Relaxed surfaces of La4Mg3Rh2 (P2/m)

Miller indices refer to the conventional cell with roughly a = 7.8 Å, b = 4.0 Å, c = 8.6 Å, beta = 107.3°. A slab's termination, or an adsorbate's site, needn't be the most stable one. Unless it was free, the lattice is the bulk crystal's, which may come from another functional.

A (100) slab (16 La, 12 Mg and 8 Rh atoms), relaxed in r2SCAN:
36
Lattice="3.9251 0 0 0 17.1677 0 0 0 30.552" pbc="T T F"
La 0 2.229 8.318
Mg 1.963 16.356 8.258
La 0 11.112 8.481
Mg 1.963 4.707 10.031
Rh 1.963 1.848 10.058
Mg 1.963 13.61 10.069
Rh 1.963 10.826 10.206
La 0 7.94 10.81
La 0 16.573 10.98
La 0 2.896 12.284
La 0 11.509 12.301
Rh 1.963 8.973 12.581
Rh 1.963 0.646 12.886
Mg 1.963 5.955 12.969
Mg 1.963 14.577 13.064
La 0 8.275 14.581
La 0 16.936 14.719
Mg 1.963 2.418 15.231
Mg 1.963 10.943 15.321
La 0 13.593 15.833
La 0 5.086 15.971
Mg 1.963 15.952 17.488
Mg 1.963 7.406 17.583
Rh 1.963 12.715 17.666
Rh 1.963 4.388 17.971
La 0 1.852 18.251
La 0 10.465 18.268
La 0 13.956 19.572
La 0 5.421 19.742
Rh 1.963 2.535 20.346
Mg 1.963 8.654 20.521
Rh 1.963 11.513 20.494
Mg 1.963 16.919 20.483
La 0 2.249 22.071
La 0 11.132 22.234
Mg 1.963 14.173 22.294

A (100) slab with H added as an adsorbate (1 H, 32 La, 24 Mg and 16 Rh atoms), relaxed in r2SCAN with the first 38 atoms held:
73
Lattice="7.8501 0 0 0 17.1677 0 0 0 30.552" pbc="T T F"
Mg 1.963 16.356 7.008
Mg 5.888 16.356 7.008
La 0 2.229 7.068
La 3.925 2.229 7.068
La 0 11.112 7.231
La 3.925 11.112 7.231
Rh 1.963 1.848 8.808
Rh 5.888 1.848 8.808
Mg 1.963 4.707 8.781
Mg 5.888 4.707 8.781
Mg 1.963 13.61 8.819
Mg 5.888 13.61 8.819
Rh 1.963 10.826 8.956
Rh 5.888 10.826 8.956
La 0 7.94 9.56
La 3.925 7.94 9.56
La 0 16.573 9.73
La 3.925 16.573 9.73
La 0 2.896 11.034
La 3.925 2.896 11.034
La 0 11.509 11.051
La 3.925 11.509 11.051
Rh 1.963 8.973 11.331
Rh 5.888 8.973 11.331
Rh 1.963 0.646 11.636
Rh 5.888 0.646 11.636
Mg 1.963 5.955 11.719
Mg 5.888 5.955 11.719
Mg 1.963 14.577 11.814
Mg 5.888 14.577 11.814
La 0 8.275 13.331
La 3.925 8.275 13.331
La 0 16.936 13.469
La 3.925 16.936 13.469
Mg 1.963 2.418 13.981
Mg 5.888 2.418 13.981
Mg 1.963 10.943 14.071
Mg 5.888 10.943 14.071
La 0.003 13.586 14.596
La 3.923 13.592 14.6
La 7.829 5.089 14.75
La 3.942 5.081 14.752
Mg 1.956 15.973 16.238
Mg 1.966 7.404 16.27
Mg 5.896 15.916 16.262
Mg 5.882 7.389 16.404
Rh 1.964 12.599 16.423
Rh 5.89 12.837 16.434
Rh 1.96 4.386 16.737
Rh 5.881 4.423 16.696
La 3.932 1.866 17.012
La 7.848 1.882 17.01
La 3.925 10.448 17.003
La 7.848 10.443 17.009
La 0.026 13.931 18.344
La 3.902 13.94 18.342
La 0.072 5.441 18.579
La 3.856 5.427 18.587
Rh 1.968 2.505 19.105
Rh 5.886 2.541 19.111
Mg 1.979 8.526 19.247
Rh 1.96 11.284 19.19
Mg 1.945 16.903 19.225
Mg 5.909 16.919 19.224
Mg 5.87 8.711 19.301
Rh 5.883 11.651 19.316
H 1.968 6.642 19.663
La 3.93 2.19 20.835
La 7.849 2.227 20.83
La 0.009 11.125 20.99
La 3.908 11.135 20.994
Mg 5.89 14.182 21.021
Mg 1.958 14.237 21.123

A (100) slab with H added as an adsorbate (1 H, 32 La, 24 Mg and 16 Rh atoms), relaxed in r2SCAN with the first 38 atoms held:
73
Lattice="7.8501 0 0 0 17.1677 0 0 0 30.552" pbc="T T F"
Mg 1.963 16.356 7.008
Mg 5.888 16.356 7.008
La 0 2.229 7.068
La 3.925 2.229 7.068
La 0 11.112 7.231
La 3.925 11.112 7.231
Rh 1.963 1.848 8.808
Rh 5.888 1.848 8.808
Mg 1.963 4.707 8.781
Mg 5.888 4.707 8.781
Mg 1.963 13.61 8.819
Mg 5.888 13.61 8.819
Rh 1.963 10.826 8.956
Rh 5.888 10.826 8.956
La 0 7.94 9.56
La 3.925 7.94 9.56
La 0 16.573 9.73
La 3.925 16.573 9.73
La 0 2.896 11.034
La 3.925 2.896 11.034
La 0 11.509 11.051
La 3.925 11.509 11.051
Rh 1.963 8.973 11.331
Rh 5.888 8.973 11.331
Rh 1.963 0.646 11.636
Rh 5.888 0.646 11.636
Mg 1.963 5.955 11.719
Mg 5.888 5.955 11.719
Mg 1.963 14.577 11.814
Mg 5.888 14.577 11.814
La 0 8.275 13.331
La 3.925 8.275 13.331
La 0 16.936 13.469
La 3.925 16.936 13.469
Mg 1.963 2.418 13.981
Mg 5.888 2.418 13.981
Mg 1.963 10.943 14.071
Mg 5.888 10.943 14.071
La 0.001 13.597 14.59
La 3.924 13.597 14.59
La 3.932 5.072 14.735
La 7.843 5.072 14.735
Mg 5.888 15.952 16.224
Mg 1.963 15.964 16.252
Mg 1.963 7.382 16.368
Mg 5.888 7.377 16.361
Rh 1.963 12.74 16.415
Rh 5.888 12.713 16.414
Rh 1.963 4.36 16.619
Rh 5.888 4.311 16.66
La 0.009 1.852 17.019
La 3.916 1.852 17.019
La 0 10.474 17.025
La 3.925 10.474 17.025
La 0.004 13.982 18.33
La 3.921 13.982 18.33
La 0.018 5.364 18.544
La 3.907 5.364 18.544
Rh 5.888 2.535 19.138
Rh 1.963 11.5 19.214
Rh 5.888 11.468 19.212
Mg 5.888 16.913 19.169
Mg 1.963 16.957 19.201
Rh 1.963 2.825 19.35
Mg 5.888 8.633 19.292
Mg 1.963 8.655 19.291
H 1.963 4.403 19.981
La 3.952 2.087 20.9
La 7.824 2.087 20.9
La 0.001 11.172 20.971
La 3.924 11.172 20.971
Mg 5.888 14.237 21.061
Mg 1.963 14.258 21.073

A (100) slab with H added as an adsorbate (1 H, 32 La, 24 Mg and 16 Rh atoms), relaxed in r2SCAN with the first 38 atoms held:
73
Lattice="7.8501 0 0 0 17.1677 0 0 0 30.552" pbc="T T F"
Mg 1.963 16.356 7.008
Mg 5.888 16.356 7.008
La 0 2.229 7.068
La 3.925 2.229 7.068
La 0 11.112 7.231
La 3.925 11.112 7.231
Rh 1.963 1.848 8.808
Rh 5.888 1.848 8.808
Mg 1.963 4.707 8.781
Mg 5.888 4.707 8.781
Mg 1.963 13.61 8.819
Mg 5.888 13.61 8.819
Rh 1.963 10.826 8.956
Rh 5.888 10.826 8.956
La 0 7.94 9.56
La 3.925 7.94 9.56
La 0 16.573 9.73
La 3.925 16.573 9.73
La 0 2.896 11.034
La 3.925 2.896 11.034
La 0 11.509 11.051
La 3.925 11.509 11.051
Rh 1.963 8.973 11.331
Rh 5.888 8.973 11.331
Rh 1.963 0.646 11.636
Rh 5.888 0.646 11.636
Mg 1.963 5.955 11.719
Mg 5.888 5.955 11.719
Mg 1.963 14.577 11.814
Mg 5.888 14.577 11.814
La 0 8.275 13.331
La 3.925 8.275 13.331
La 0 16.936 13.469
La 3.925 16.936 13.469
Mg 1.963 2.418 13.981
Mg 5.888 2.418 13.981
Mg 1.963 10.943 14.071
Mg 5.888 10.943 14.071
La 3.925 13.553 14.549
La 0 13.623 14.629
La 3.925 5.152 14.746
La 0 5.017 14.802
Mg 2.106 15.925 16.189
Mg 5.744 15.925 16.189
Mg 1.874 7.397 16.395
Mg 5.976 7.397 16.395
Rh 1.951 12.739 16.41
Rh 5.9 12.739 16.41
Rh 1.967 4.438 16.753
Rh 5.883 4.438 16.753
La 3.925 1.952 16.969
La 3.925 10.437 17.026
La 0 1.642 17.079
La 0 10.605 17.052
La 3.925 13.909 18.303
La 0 14.263 18.407
La 3.925 5.496 18.491
La 0 5.232 18.644
Rh 1.956 2.548 19.081
Rh 5.894 2.548 19.081
H 0 16.926 19.05
Mg 2.209 16.913 19.131
Mg 5.641 16.913 19.131
Rh 1.951 11.546 19.229
Rh 5.899 11.546 19.229
Mg 1.853 8.708 19.306
Mg 5.997 8.708 19.306
La 0 1.611 20.735
La 3.925 2.364 20.799
La 3.925 11.175 20.981
La 0 11.329 20.99
Mg 2.15 14.301 21.085
Mg 5.7 14.301 21.085

A (100) slab with CH3 added as an adsorbate (1 C, 3 H, 32 La, 24 Mg and 16 Rh atoms), relaxed in r2SCAN with the first 38 atoms held:
76
Lattice="7.8501 0 0 0 17.1677 0 0 0 30.552" pbc="T T F"
Mg 1.963 16.356 7.008
Mg 5.888 16.356 7.008
La 0 2.229 7.068
La 3.925 2.229 7.068
La 0 11.112 7.231
La 3.925 11.112 7.231
Rh 1.963 1.848 8.808
Rh 5.888 1.848 8.808
Mg 1.963 4.707 8.781
Mg 5.888 4.707 8.781
Mg 1.963 13.61 8.819
Mg 5.888 13.61 8.819
Rh 1.963 10.826 8.956
Rh 5.888 10.826 8.956
La 0 7.94 9.56
La 3.925 7.94 9.56
La 0 16.573 9.73
La 3.925 16.573 9.73
La 0 2.896 11.034
La 3.925 2.896 11.034
La 0 11.509 11.051
La 3.925 11.509 11.051
Rh 1.963 8.973 11.331
Rh 5.888 8.973 11.331
Rh 1.963 0.646 11.636
Rh 5.888 0.646 11.636
Mg 1.963 5.955 11.719
Mg 5.888 5.955 11.719
Mg 1.963 14.577 11.814
Mg 5.888 14.577 11.814
La 0 8.275 13.331
La 3.925 8.275 13.331
La 0 16.936 13.469
La 3.925 16.936 13.469
Mg 1.963 2.418 13.981
Mg 5.888 2.418 13.981
Mg 1.963 10.943 14.071
Mg 5.888 10.943 14.071
La 3.925 13.596 14.595
La 7.849 13.594 14.593
La 0.004 5.102 14.736
La 3.921 5.097 14.738
Mg 1.958 15.951 16.245
Mg 1.969 7.427 16.339
Mg 5.882 7.428 16.332
Mg 5.891 15.953 16.265
Rh 1.963 12.731 16.416
Rh 5.887 12.73 16.415
Rh 5.889 4.426 16.733
Rh 1.962 4.442 16.758
La 3.968 1.85 17.041
La 7.808 1.863 17.038
La 0 10.473 17.029
La 3.925 10.479 17.026
La 3.925 13.964 18.34
La 7.848 13.958 18.337
La 3.933 5.45 18.496
La 7.844 5.472 18.484
Rh 1.965 2.545 19.028
Rh 5.886 2.509 19.084
Mg 1.947 16.919 19.211
Mg 1.972 8.679 19.281
Mg 5.878 8.676 19.279
Rh 5.886 11.538 19.269
Rh 1.963 11.552 19.275
Mg 5.898 16.939 19.324
La 0.112 2.331 20.885
La 3.803 2.287 20.896
La 0.001 11.13 21.005
La 3.923 11.137 21.008
Mg 1.955 14.181 21.045
Mg 5.894 14.156 21.052
C 1.997 2.255 22.898
H 2.444 3.219 23.209
H 2.669 1.468 23.284
H 1.109 2.156 23.545
